Relaxed structures from a DFT study of Ru(acac)2(CO)2 adsorbed on Ru(0001) precovered with 5.0 H per nm²

They can include metastable forms and reference structures, such as a clean host or a free molecule. Learned potentials proposed many of the starting structures, and made any amorphous part.

A slab (C12H22O6Ru101), relaxed in rev-vdW-DF2 with the first 50 atoms held:
141
Lattice="13.5531 0 0 -6.7765 11.7373 0 0 0 30" pbc="T T F"
Ru 0 1.565 6
Ru 2.711 1.565 6
Ru 5.421 1.565 6
Ru 8.132 1.565 6
Ru 10.842 1.565 6
Ru -1.355 3.912 6
Ru 1.355 3.912 6
Ru 4.066 3.912 6
Ru 6.777 3.912 6
Ru 9.487 3.912 6
Ru -2.711 6.26 6
Ru 0 6.26 6
Ru 2.711 6.26 6
Ru 5.421 6.26 6
Ru 8.132 6.26 6
Ru -4.066 8.607 6
Ru -1.355 8.607 6
Ru 1.355 8.607 6
Ru 4.066 8.607 6
Ru 6.776 8.607 6
Ru -5.421 10.955 6
Ru -2.711 10.955 6
Ru 0 10.955 6
Ru 2.711 10.955 6
Ru 5.421 10.955 6
Ru 1.355 0.782 8.138
Ru 4.066 0.782 8.138
Ru 6.777 0.782 8.138
Ru 9.487 0.782 8.138
Ru 12.198 0.782 8.138
Ru 0 3.13 8.138
Ru 2.711 3.13 8.138
Ru 5.421 3.13 8.138
Ru 8.132 3.13 8.138
Ru 10.843 3.13 8.138
Ru -1.355 5.477 8.138
Ru 1.355 5.477 8.138
Ru 4.066 5.477 8.138
Ru 6.777 5.477 8.138
Ru 9.487 5.477 8.138
Ru -2.711 7.825 8.138
Ru 0 7.825 8.138
Ru 2.711 7.825 8.138
Ru 5.421 7.825 8.138
Ru 8.132 7.825 8.138
Ru -4.066 10.172 8.138
Ru -1.355 10.172 8.138
Ru 1.355 10.172 8.138
Ru 4.066 10.172 8.138
Ru 6.777 10.172 8.138
Ru 5.412 1.544 10.243
Ru 6.802 3.924 10.245
Ru 9.495 3.912 10.244
Ru -0.005 1.556 10.268
Ru 2.711 1.573 10.263
Ru 8.14 1.569 10.268
Ru 10.841 1.557 10.263
Ru -1.346 3.91 10.282
Ru 1.359 3.906 10.271
Ru 4.054 3.919 10.256
Ru -2.709 6.257 10.288
Ru 0.007 6.26 10.284
Ru 2.715 6.257 10.269
Ru 5.421 6.268 10.268
Ru 8.135 6.261 10.261
Ru -4.066 8.605 10.282
Ru -1.351 8.605 10.274
Ru 1.365 8.605 10.284
Ru 4.07 8.61 10.275
Ru 6.771 8.608 10.263
Ru -5.432 10.954 10.27
Ru -2.715 10.957 10.261
Ru 0.004 10.95 10.288
Ru 2.715 10.956 10.275
Ru 5.424 10.956 10.259
Ru 6.741 0.778 12.346
Ru 9.506 0.789 12.332
Ru 12.171 0.785 12.325
Ru -0.023 3.118 12.341
Ru 5.457 3.072 12.258
Ru 10.835 3.097 12.342
Ru 8.115 7.842 12.335
Ru 5.432 7.856 12.329
Ru -4.091 10.151 12.337
Ru 6.768 10.154 12.322
Ru 1.314 0.749 12.352
Ru 4.1 0.745 12.384
Ru 8.111 3.127 12.37
Ru 2.735 3.172 12.417
Ru 4.098 5.447 12.36
Ru -1.343 5.452 12.407
Ru 1.378 5.461 12.37
Ru 6.782 5.492 12.398
Ru 9.481 5.472 12.36
Ru -2.722 7.834 12.41
Ru 0 7.823 12.407
Ru 2.739 7.809 12.368
Ru -1.363 10.206 12.377
Ru 1.369 10.193 12.378
Ru 4.076 10.19 12.355
H 0.029 4.653 13.44
H 10.822 4.654 13.42
H -1.356 7.04 13.441
H 1.407 7.019 13.43
H 9.45 7.049 13.421
H -2.735 9.428 13.439
H 0.002 9.446 13.427
H 2.765 9.409 13.43
C 2.894 1.694 13.818
O 6.077 2.454 14.183
O 1.945 1.038 14.359
C 7.268 3.192 14.386
O 4.602 4.971 14.363
C 7.08 4.647 14.51
C 5.895 5.448 14.498
H 5.196 7.484 14.798
Ru 4.135 2.99 15.012
H 7.941 5.154 14.957
H 8.352 1.483 15.134
C 5.91 6.762 15.242
H 6.91 7.217 15.257
C 8.181 2.537 15.401
H 9.155 3.045 15.435
C 2.539 3.539 15.746
O 4.18 1.129 15.885
O 1.565 3.902 16.255
H 5.57 6.578 16.278
H 7.726 2.567 16.408
O 5.206 3.722 16.62
H -1.455 10.578 16.586
C 4.702 0.834 17.015
H -3.119 10.71 17.169
C -2.1 11.096 17.313
C 5.494 3.092 17.701
C 5.274 1.731 17.933
H 7.049 4.426 18.325
H -1.752 10.872 18.328
C 6.155 3.945 18.751
H 5.617 1.322 18.881
H 5.467 4.75 19.052
H 6.442 3.365 19.635

A slab (C12H22O6Ru101), relaxed in rev-vdW-DF2 with the first 50 atoms held:
141
Lattice="13.5531 0 0 -6.7765 11.7373 0 0 0 30" pbc="T T F"
Ru 0 1.565 6
Ru 2.711 1.565 6
Ru 5.421 1.565 6
Ru 8.132 1.565 6
Ru 10.842 1.565 6
Ru -1.355 3.912 6
Ru 1.355 3.912 6
Ru 4.066 3.912 6
Ru 6.777 3.912 6
Ru 9.487 3.912 6
Ru -2.711 6.26 6
Ru 0 6.26 6
Ru 2.711 6.26 6
Ru 5.421 6.26 6
Ru 8.132 6.26 6
Ru -4.066 8.607 6
Ru -1.355 8.607 6
Ru 1.355 8.607 6
Ru 4.066 8.607 6
Ru 6.776 8.607 6
Ru -5.421 10.955 6
Ru -2.711 10.955 6
Ru 0 10.955 6
Ru 2.711 10.955 6
Ru 5.421 10.955 6
Ru 1.355 0.782 8.138
Ru 4.066 0.782 8.138
Ru 6.777 0.782 8.138
Ru 9.487 0.782 8.138
Ru 12.198 0.782 8.138
Ru 0 3.13 8.138
Ru 2.711 3.13 8.138
Ru 5.421 3.13 8.138
Ru 8.132 3.13 8.138
Ru 10.843 3.13 8.138
Ru -1.355 5.477 8.138
Ru 1.355 5.477 8.138
Ru 4.066 5.477 8.138
Ru 6.777 5.477 8.138
Ru 9.487 5.477 8.138
Ru -2.711 7.825 8.138
Ru 0 7.825 8.138
Ru 2.711 7.825 8.138
Ru 5.421 7.825 8.138
Ru 8.132 7.825 8.138
Ru -4.066 10.172 8.138
Ru -1.355 10.172 8.138
Ru 1.355 10.172 8.138
Ru 4.066 10.172 8.138
Ru 6.777 10.172 8.138
Ru -0.009 1.567 10.281
Ru 2.704 1.565 10.266
Ru 5.419 1.569 10.284
Ru 8.133 1.57 10.266
Ru 10.839 1.574 10.274
Ru -1.349 3.91 10.263
Ru 1.355 3.9 10.278
Ru 4.064 3.906 10.26
Ru 6.784 3.9 10.268
Ru 9.495 3.911 10.258
Ru 8.132 6.247 10.286
Ru -2.714 6.26 10.273
Ru -0.002 6.261 10.273
Ru 2.712 6.262 10.274
Ru 5.425 6.254 10.276
Ru -4.062 8.611 10.261
Ru -1.355 8.603 10.253
Ru 1.352 8.61 10.262
Ru 4.067 8.603 10.268
Ru 6.772 8.611 10.257
Ru -5.429 10.947 10.263
Ru 2.706 10.94 10.264
Ru -2.713 10.953 10.27
Ru -0.002 10.952 10.274
Ru 5.421 10.959 10.282
Ru 6.764 0.736 12.331
Ru 9.451 0.743 12.308
Ru 4.055 0.768 12.344
Ru 2.721 3.131 12.34
Ru -1.34 5.484 12.335
Ru 1.355 5.456 12.347
Ru 4.046 5.457 12.338
Ru 6.776 5.482 12.337
Ru 9.491 5.495 12.34
Ru 1.327 10.149 12.32
Ru 4.071 10.136 12.347
Ru -1.354 10.166 12.344
Ru 6.801 10.164 12.348
Ru 1.374 0.763 12.372
Ru 12.171 0.785 12.416
Ru 0.019 3.159 12.353
Ru 5.389 3.151 12.355
Ru 10.84 3.19 12.359
Ru -2.716 7.837 12.364
Ru 0.003 7.837 12.376
Ru 2.706 7.819 12.365
Ru 5.438 7.815 12.358
Ru 8.13 7.831 12.366
Ru -4.063 10.175 12.354
Ru 8.158 3.111 12.488
H 1.406 2.33 13.415
H -4.07 7.09 13.437
H -1.352 7.068 13.426
H 1.359 7.067 13.427
H 4.061 7.06 13.416
H 6.775 7.068 13.439
H -1.366 11.73 13.438
H -5.437 10.959 13.464
C 7.164 3.074 14.126
H 3.755 9.739 14.311
O 9.575 0.625 14.386
C 10.865 0.211 14.469
O 10.693 3.211 14.457
O 6.021 3.263 14.532
C 11.958 1.12 14.617
C 11.86 2.556 14.627
C 4.227 10.54 14.97
H 12.872 0.713 15.057
H -0.614 4.384 15.072
Ru 8.863 2.477 15.222
H 5.268 10.258 15.168
H 0.319 2.887 15.393
C -0.679 3.342 15.415
H 3.612 10.439 15.884
O 7.341 1.324 15.955
C 8.463 4.044 16.086
H -0.51 10.588 16.103
H -1.049 3.349 16.458
O 8.257 5.034 16.654
O 10.095 1.866 16.777
C 7.478 0.428 16.859
H 5.363 0.107 16.957
C -0.488 11.253 16.982
C 9.794 0.965 17.643
C 8.598 0.24 17.691
H -0.451 10.642 17.891
H 11.816 0.453 18.129
H 1.739 11.209 18.457
C 10.879 0.696 18.652
H 11.064 1.609 19.238
H 3.843 11.615 19.333

A slab (C12H22O6Ru101), relaxed in rev-vdW-DF2 with the first 50 atoms held:
141
Lattice="13.5531 0 0 -6.7765 11.7373 0 0 0 30" pbc="T T F"
Ru 0 1.565 6
Ru 2.711 1.565 6
Ru 5.421 1.565 6
Ru 8.132 1.565 6
Ru 10.842 1.565 6
Ru -1.355 3.912 6
Ru 1.355 3.912 6
Ru 4.066 3.912 6
Ru 6.777 3.912 6
Ru 9.487 3.912 6
Ru -2.711 6.26 6
Ru 0 6.26 6
Ru 2.711 6.26 6
Ru 5.421 6.26 6
Ru 8.132 6.26 6
Ru -4.066 8.607 6
Ru -1.355 8.607 6
Ru 1.355 8.607 6
Ru 4.066 8.607 6
Ru 6.776 8.607 6
Ru -5.421 10.955 6
Ru -2.711 10.955 6
Ru 0 10.955 6
Ru 2.711 10.955 6
Ru 5.421 10.955 6
Ru 1.355 0.782 8.138
Ru 4.066 0.782 8.138
Ru 6.777 0.782 8.138
Ru 9.487 0.782 8.138
Ru 12.198 0.782 8.138
Ru 0 3.13 8.138
Ru 2.711 3.13 8.138
Ru 5.421 3.13 8.138
Ru 8.132 3.13 8.138
Ru 10.843 3.13 8.138
Ru -1.355 5.477 8.138
Ru 1.355 5.477 8.138
Ru 4.066 5.477 8.138
Ru 6.777 5.477 8.138
Ru 9.487 5.477 8.138
Ru -2.711 7.825 8.138
Ru 0 7.825 8.138
Ru 2.711 7.825 8.138
Ru 5.421 7.825 8.138
Ru 8.132 7.825 8.138
Ru -4.066 10.172 8.138
Ru -1.355 10.172 8.138
Ru 1.355 10.172 8.138
Ru 4.066 10.172 8.138
Ru 6.777 10.172 8.138
Ru 5.42 1.565 10.243
Ru 0.001 1.564 10.254
Ru 2.719 1.559 10.271
Ru 8.129 1.572 10.274
Ru 10.85 1.572 10.273
Ru -1.354 3.9 10.258
Ru 1.362 3.908 10.269
Ru 4.066 3.911 10.277
Ru 6.782 3.904 10.269
Ru 9.486 3.906 10.27
Ru -2.709 6.254 10.263
Ru -0.005 6.272 10.266
Ru 2.71 6.264 10.275
Ru 5.425 6.253 10.269
Ru 8.137 6.261 10.268
Ru -4.058 8.599 10.261
Ru -1.365 8.602 10.255
Ru 1.353 8.602 10.27
Ru 4.069 8.61 10.253
Ru 6.777 8.605 10.282
Ru -5.413 10.95 10.274
Ru -2.71 10.961 10.277
Ru 0.003 10.959 10.272
Ru 2.713 10.959 10.284
Ru 5.425 10.958 10.276
Ru 1.348 0.774 12.345
Ru 4.078 0.814 12.346
Ru 6.773 0.811 12.336
Ru 12.228 0.77 12.338
Ru 0.03 3.092 12.31
Ru 2.708 3.11 12.349
Ru 5.423 3.101 12.342
Ru 8.115 3.112 12.334
Ru -1.318 5.43 12.321
Ru 6.755 5.479 12.345
Ru 2.718 7.845 12.346
Ru 8.127 7.855 12.336
Ru -4.1 10.161 12.339
Ru -1.342 10.206 12.337
Ru 1.378 10.183 12.343
Ru 9.486 0.774 12.362
Ru 1.372 5.486 12.352
Ru 4.061 5.474 12.373
Ru 9.43 5.498 12.414
Ru -2.72 7.809 12.397
Ru 0.031 7.815 12.416
Ru 5.405 7.83 12.37
Ru 4.068 10.155 12.373
Ru 6.8 10.182 12.359
Ru 10.878 3.11 12.469
H 2.71 0.014 13.414
H 8.117 0.034 13.431
H 10.853 0.015 13.415
H 2.682 4.679 13.431
H 5.427 4.673 13.412
H 6.777 7.037 13.411
H 5.401 9.376 13.438
H 1.367 7.068 13.466
C -1.403 8.448 13.842
O -1.237 5.034 14.35
O -1.285 9.593 14.377
C -1.768 3.771 14.51
C 9.322 4.535 14.515
O 9.588 5.856 14.466
C 10.38 3.532 14.582
H 0.19 2.872 14.83
H 7.653 3.196 14.975
H 7.261 4.944 15.043
H 10.085 2.595 15.063
Ru -2.147 6.777 15.071
C 8.039 4.195 15.239
H 12.363 1.83 15.292
C -0.827 2.866 15.266
O -3.371 8.283 15.686
C -0.611 7.36 15.911
H 7.663 9.202 15.95
H -0.739 3.259 16.296
H 8.259 4.196 16.324
O 0.338 7.653 16.503
H -4.649 10.268 16.62
O -2.559 5.627 16.735
C -4.17 8.181 16.678
C -5.162 9.308 16.772
C -3.399 5.99 17.643
C 9.363 7.143 17.632
H 7.852 9.312 17.727
H 9.918 4.001 18.411
H 8.66 7.257 18.456
C 10.054 5.023 18.794
H -2.551 5.032 19.354
H 9.234 5.273 19.476

A slab (C12H22O6Ru101), relaxed in rev-vdW-DF2 with the first 50 atoms held:
141
Lattice="13.5531 0 0 -6.7765 11.7373 0 0 0 30" pbc="T T F"
Ru 0 1.565 6
Ru 2.711 1.565 6
Ru 5.421 1.565 6
Ru 8.132 1.565 6
Ru 10.842 1.565 6
Ru -1.355 3.912 6
Ru 1.355 3.912 6
Ru 4.066 3.912 6
Ru 6.777 3.912 6
Ru 9.487 3.912 6
Ru -2.711 6.26 6
Ru 0 6.26 6
Ru 2.711 6.26 6
Ru 5.421 6.26 6
Ru 8.132 6.26 6
Ru -4.066 8.607 6
Ru -1.355 8.607 6
Ru 1.355 8.607 6
Ru 4.066 8.607 6
Ru 6.776 8.607 6
Ru -5.421 10.955 6
Ru -2.711 10.955 6
Ru 0 10.955 6
Ru 2.711 10.955 6
Ru 5.421 10.955 6
Ru 1.355 0.782 8.138
Ru 4.066 0.782 8.138
Ru 6.777 0.782 8.138
Ru 9.487 0.782 8.138
Ru 12.198 0.782 8.138
Ru 0 3.13 8.138
Ru 2.711 3.13 8.138
Ru 5.421 3.13 8.138
Ru 8.132 3.13 8.138
Ru 10.843 3.13 8.138
Ru -1.355 5.477 8.138
Ru 1.355 5.477 8.138
Ru 4.066 5.477 8.138
Ru 6.777 5.477 8.138
Ru 9.487 5.477 8.138
Ru -2.711 7.825 8.138
Ru 0 7.825 8.138
Ru 2.711 7.825 8.138
Ru 5.421 7.825 8.138
Ru 8.132 7.825 8.138
Ru -4.066 10.172 8.138
Ru -1.355 10.172 8.138
Ru 1.355 10.172 8.138
Ru 4.066 10.172 8.138
Ru 6.777 10.172 8.138
Ru -0.009 1.566 10.279
Ru 2.704 1.565 10.265
Ru 5.418 1.571 10.284
Ru 8.133 1.57 10.264
Ru 10.839 1.574 10.274
Ru -1.348 3.909 10.261
Ru 1.354 3.903 10.281
Ru 4.062 3.907 10.261
Ru 6.784 3.901 10.266
Ru 9.497 3.912 10.256
Ru 8.131 6.248 10.288
Ru -2.712 6.258 10.269
Ru -0.003 6.263 10.268
Ru 2.713 6.263 10.27
Ru 5.422 6.254 10.277
Ru -4.06 8.611 10.268
Ru -1.35 8.603 10.265
Ru 1.352 8.612 10.255
Ru 4.063 8.601 10.274
Ru 6.772 8.61 10.259
Ru -5.432 10.949 10.257
Ru 2.705 10.94 10.265
Ru -2.714 10.954 10.272
Ru 0 10.952 10.269
Ru 5.421 10.959 10.281
Ru 6.762 0.742 12.328
Ru 9.451 0.744 12.307
Ru 4.058 0.789 12.345
Ru 2.717 3.128 12.341
Ru -1.319 5.489 12.334
Ru 1.354 5.478 12.329
Ru 4.03 5.465 12.339
Ru 6.778 5.481 12.337
Ru 9.484 5.495 12.338
Ru 2.687 7.811 12.343
Ru 1.331 10.132 12.318
Ru 4.074 10.132 12.346
Ru 6.801 10.165 12.345
Ru 1.374 0.762 12.369
Ru 12.168 0.786 12.418
Ru 0.022 3.156 12.351
Ru 5.388 3.153 12.354
Ru 10.842 3.191 12.361
Ru -2.712 7.818 12.396
Ru 0.038 7.818 12.355
Ru 5.431 7.817 12.361
Ru 8.117 7.821 12.368
Ru -4.083 10.187 12.37
Ru -1.341 10.178 12.37
Ru 8.158 3.11 12.486
H 5.437 0.011 13.442
H 1.403 2.329 13.416
H -1.32 7.029 13.427
H 4.031 7.048 13.418
H -4.067 7.057 13.438
H 6.766 7.065 13.444
H -2.706 9.383 13.423
H -5.452 10.966 13.482
C 7.167 3.081 14.126
H 3.767 9.752 14.315
O 9.58 0.633 14.383
C 10.872 0.223 14.467
O 10.687 3.224 14.457
O 6.023 3.272 14.53
C 11.961 1.137 14.615
C 11.857 2.574 14.622
C 4.24 10.554 14.97
H 12.877 0.735 15.056
H -0.638 4.41 15.084
Ru 8.862 2.481 15.22
H 5.282 10.275 15.164
H 0.32 2.923 15.376
C -0.684 3.363 15.412
O 7.344 1.318 15.947
H 3.63 10.452 15.888
C 8.458 4.044 16.091
H -0.47 10.561 16.061
H -1.045 3.348 16.46
O 8.251 5.03 16.663
C 7.489 0.411 16.838
O 10.096 1.87 16.775
H 5.377 0.061 16.914
C -0.466 11.221 16.945
C 9.801 0.956 17.63
C 8.611 0.222 17.668
H -0.43 10.603 17.85
H 11.823 0.438 18.108
H 1.758 11.179 18.423
C 10.888 0.682 18.635
H 11.079 1.593 19.223
H 3.853 11.6 19.314

A slab (C12H22O6Ru101), relaxed in rev-vdW-DF2 with the first 50 atoms held:
141
Lattice="13.5531 0 0 -6.7765 11.7373 0 0 0 30" pbc="T T F"
Ru 0 1.565 6
Ru 2.711 1.565 6
Ru 5.421 1.565 6
Ru 8.132 1.565 6
Ru 10.842 1.565 6
Ru -1.355 3.912 6
Ru 1.355 3.912 6
Ru 4.066 3.912 6
Ru 6.777 3.912 6
Ru 9.487 3.912 6
Ru -2.711 6.26 6
Ru 0 6.26 6
Ru 2.711 6.26 6
Ru 5.421 6.26 6
Ru 8.132 6.26 6
Ru -4.066 8.607 6
Ru -1.355 8.607 6
Ru 1.355 8.607 6
Ru 4.066 8.607 6
Ru 6.776 8.607 6
Ru -5.421 10.955 6
Ru -2.711 10.955 6
Ru 0 10.955 6
Ru 2.711 10.955 6
Ru 5.421 10.955 6
Ru 1.355 0.782 8.138
Ru 4.066 0.782 8.138
Ru 6.777 0.782 8.138
Ru 9.487 0.782 8.138
Ru 12.198 0.782 8.138
Ru 0 3.13 8.138
Ru 2.711 3.13 8.138
Ru 5.421 3.13 8.138
Ru 8.132 3.13 8.138
Ru 10.843 3.13 8.138
Ru -1.355 5.477 8.138
Ru 1.355 5.477 8.138
Ru 4.066 5.477 8.138
Ru 6.777 5.477 8.138
Ru 9.487 5.477 8.138
Ru -2.711 7.825 8.138
Ru 0 7.825 8.138
Ru 2.711 7.825 8.138
Ru 5.421 7.825 8.138
Ru 8.132 7.825 8.138
Ru -4.066 10.172 8.138
Ru -1.355 10.172 8.138
Ru 1.355 10.172 8.138
Ru 4.066 10.172 8.138
Ru 6.777 10.172 8.138
Ru -0.003 1.564 10.264
Ru 2.71 1.56 10.276
Ru 5.42 1.565 10.252
Ru 8.131 1.558 10.276
Ru 10.847 1.563 10.264
Ru -1.354 3.911 10.278
Ru 1.353 3.912 10.274
Ru 4.07 3.914 10.272
Ru 6.777 3.911 10.279
Ru 9.489 3.909 10.284
Ru -2.707 6.256 10.255
Ru 0.004 6.26 10.27
Ru 2.711 6.265 10.255
Ru 5.416 6.254 10.259
Ru 8.13 6.263 10.262
Ru -4.064 8.601 10.269
Ru -1.355 8.607 10.274
Ru 1.356 8.6 10.264
Ru 4.064 8.61 10.278
Ru 6.779 8.608 10.276
Ru -5.42 10.96 10.263
Ru -2.708 10.954 10.278
Ru 0.004 10.957 10.271
Ru 2.709 10.958 10.269
Ru 5.421 10.956 10.28
Ru 1.365 0.8 12.342
Ru 6.758 0.79 12.348
Ru 9.48 0.795 12.345
Ru 0.032 3.122 12.345
Ru 2.718 3.127 12.335
Ru 10.829 3.114 12.349
Ru 1.377 5.479 12.349
Ru 4.045 5.483 12.348
Ru 0.005 7.834 12.335
Ru 2.702 7.823 12.332
Ru 8.128 7.829 12.335
Ru 4.054 10.155 12.346
Ru 6.795 10.15 12.344
Ru 4.073 0.806 12.352
Ru 12.2 0.788 12.362
Ru 5.403 3.109 12.353
Ru 8.138 3.101 12.374
Ru -1.345 5.493 12.376
Ru 6.775 5.5 12.37
Ru 9.489 5.495 12.366
Ru -2.707 7.819 12.351
Ru 5.428 7.815 12.351
Ru 1.36 10.145 12.353
Ru -4.078 10.156 12.376
Ru -1.332 10.161 12.353
H 2.692 0.007 13.421
H -2.71 4.719 13.418
H 0.028 4.712 13.424
H 5.404 4.709 13.413
H 8.123 4.732 13.394
H -2.707 9.366 13.427
H 5.417 9.384 13.427
H 1.363 11.726 13.41
O 12.208 0.806 14.679
H 5.955 1.438 15.209
H 9.646 5.805 15.428
C 11.564 1.12 15.603
H 7.02 3.53 15.647
H 7.886 5.677 15.735
H -0.043 11.638 15.725
C 6.573 0.956 15.982
C 7.951 3.05 15.951
C 8.879 5.387 16.1
C 7.892 1.657 16.158
C 9.045 3.897 16.202
O 8.846 0.892 16.542
O 10.217 3.518 16.559
H 6.021 0.996 16.936
Ru 10.682 1.596 17.146
H 9.047 5.827 17.096
O -1.152 2.49 17.839
C 4.346 11.66 17.871
H 0.372 4.635 18.257
O 4.607 10.632 18.322
O 9.635 2.158 18.843
C -1.113 3.236 18.879
H 1.024 3.181 19.023
C 0.214 3.921 19.079
C 10.104 2.929 19.753
C 11.401 3.46 19.799
H 0.266 4.456 20.034
H 8.242 3.756 20.398
H -1.922 4.114 20.638
C 9.122 3.268 20.844
H 8.768 2.34 21.317
H 9.554 3.924 21.607

A slab (C12H22O6Ru101), relaxed in rev-vdW-DF2 with the first 50 atoms held:
141
Lattice="13.5531 0 0 -6.7765 11.7373 0 0 0 30" pbc="T T F"
Ru 0 1.565 6
Ru 2.711 1.565 6
Ru 5.421 1.565 6
Ru 8.132 1.565 6
Ru 10.842 1.565 6
Ru -1.355 3.912 6
Ru 1.355 3.912 6
Ru 4.066 3.912 6
Ru 6.776 3.912 6
Ru 9.487 3.912 6
Ru -2.711 6.26 6
Ru 0 6.26 6
Ru 2.711 6.26 6
Ru 5.421 6.26 6
Ru 8.132 6.26 6
Ru -4.066 8.607 6
Ru -1.355 8.607 6
Ru 1.355 8.607 6
Ru 4.066 8.607 6
Ru 6.776 8.607 6
Ru -5.421 10.955 6
Ru -2.711 10.955 6
Ru 0 10.955 6
Ru 2.711 10.955 6
Ru 5.421 10.955 6
Ru 1.355 0.782 8.138
Ru 4.066 0.782 8.138
Ru 6.776 0.782 8.138
Ru 9.487 0.782 8.138
Ru 12.198 0.782 8.138
Ru 0 3.13 8.138
Ru 2.711 3.13 8.138
Ru 5.421 3.13 8.138
Ru 8.132 3.13 8.138
Ru 10.842 3.13 8.138
Ru -1.355 5.477 8.138
Ru 1.355 5.477 8.138
Ru 4.066 5.477 8.138
Ru 6.776 5.477 8.138
Ru 9.487 5.477 8.138
Ru -2.711 7.825 8.138
Ru 0 7.825 8.138
Ru 2.711 7.825 8.138
Ru 5.421 7.825 8.138
Ru 8.132 7.825 8.138
Ru -4.066 10.172 8.138
Ru -1.355 10.172 8.138
Ru 1.355 10.172 8.138
Ru 4.066 10.172 8.138
Ru 6.776 10.172 8.138
Ru -0.003 1.564 10.265
Ru 2.71 1.56 10.276
Ru 5.42 1.565 10.252
Ru 8.131 1.558 10.276
Ru 10.847 1.563 10.264
Ru -1.354 3.91 10.278
Ru 1.353 3.912 10.274
Ru 4.07 3.914 10.272
Ru 6.777 3.911 10.279
Ru 9.489 3.909 10.284
Ru -2.707 6.256 10.255
Ru 0.004 6.26 10.27
Ru 2.711 6.265 10.255
Ru 5.416 6.254 10.26
Ru 8.13 6.263 10.262
Ru -4.064 8.601 10.27
Ru -1.355 8.607 10.274
Ru 1.356 8.6 10.264
Ru 4.064 8.61 10.278
Ru 6.779 8.608 10.276
Ru -5.42 10.959 10.263
Ru -2.708 10.954 10.278
Ru 0.004 10.957 10.271
Ru 2.709 10.958 10.269
Ru 5.421 10.956 10.28
Ru 1.364 0.799 12.343
Ru 6.758 0.789 12.348
Ru 9.48 0.795 12.345
Ru 0.032 3.122 12.345
Ru 2.718 3.127 12.335
Ru 10.829 3.113 12.349
Ru 1.377 5.479 12.349
Ru 4.044 5.482 12.349
Ru 0.005 7.834 12.335
Ru 2.701 7.823 12.332
Ru 8.128 7.829 12.335
Ru 4.053 10.155 12.346
Ru 6.795 10.15 12.345
Ru 4.073 0.806 12.352
Ru 12.199 0.788 12.362
Ru 5.402 3.109 12.353
Ru 8.138 3.101 12.374
Ru -1.346 5.493 12.376
Ru 6.775 5.5 12.37
Ru 9.488 5.495 12.366
Ru -2.707 7.818 12.351
Ru 5.428 7.815 12.351
Ru 1.36 10.145 12.353
Ru -4.078 10.156 12.376
Ru -1.332 10.161 12.353
H 2.691 0.007 13.421
H -2.71 4.718 13.418
H 0.028 4.712 13.424
H 5.404 4.709 13.413
H 8.123 4.733 13.395
H -2.707 9.366 13.427
H 5.417 9.384 13.428
H 1.362 11.726 13.411
O 12.201 0.805 14.683
H 5.901 1.521 15.233
H 9.693 5.799 15.455
C 11.543 1.104 15.602
H 7.021 3.569 15.652
H 7.927 5.697 15.736
H -0.105 11.692 15.667
C 6.531 1.001 15.97
C 7.943 3.072 15.953
C 7.862 1.678 16.147
C 8.909 5.391 16.113
C 9.051 3.898 16.213
O 8.805 0.892 16.516
O 10.214 3.499 16.578
H 6.002 1.007 16.939
Ru 10.646 1.562 17.142
H 9.069 5.825 17.113
C 4.281 11.608 17.843
O -1.184 2.42 17.87
H 0.364 4.538 18.349
O 4.523 10.568 18.278
O 9.588 2.11 18.836
C -1.146 3.146 18.925
H 0.988 3.057 19.087
C 0.188 3.807 19.153
C 10.056 2.858 19.766
C 11.36 3.369 19.837
H 0.239 4.319 20.12
H 8.189 3.679 20.402
H -1.964 4.005 20.691
C 9.065 3.188 20.851
H 8.708 2.256 21.314
H 9.491 3.838 21.624
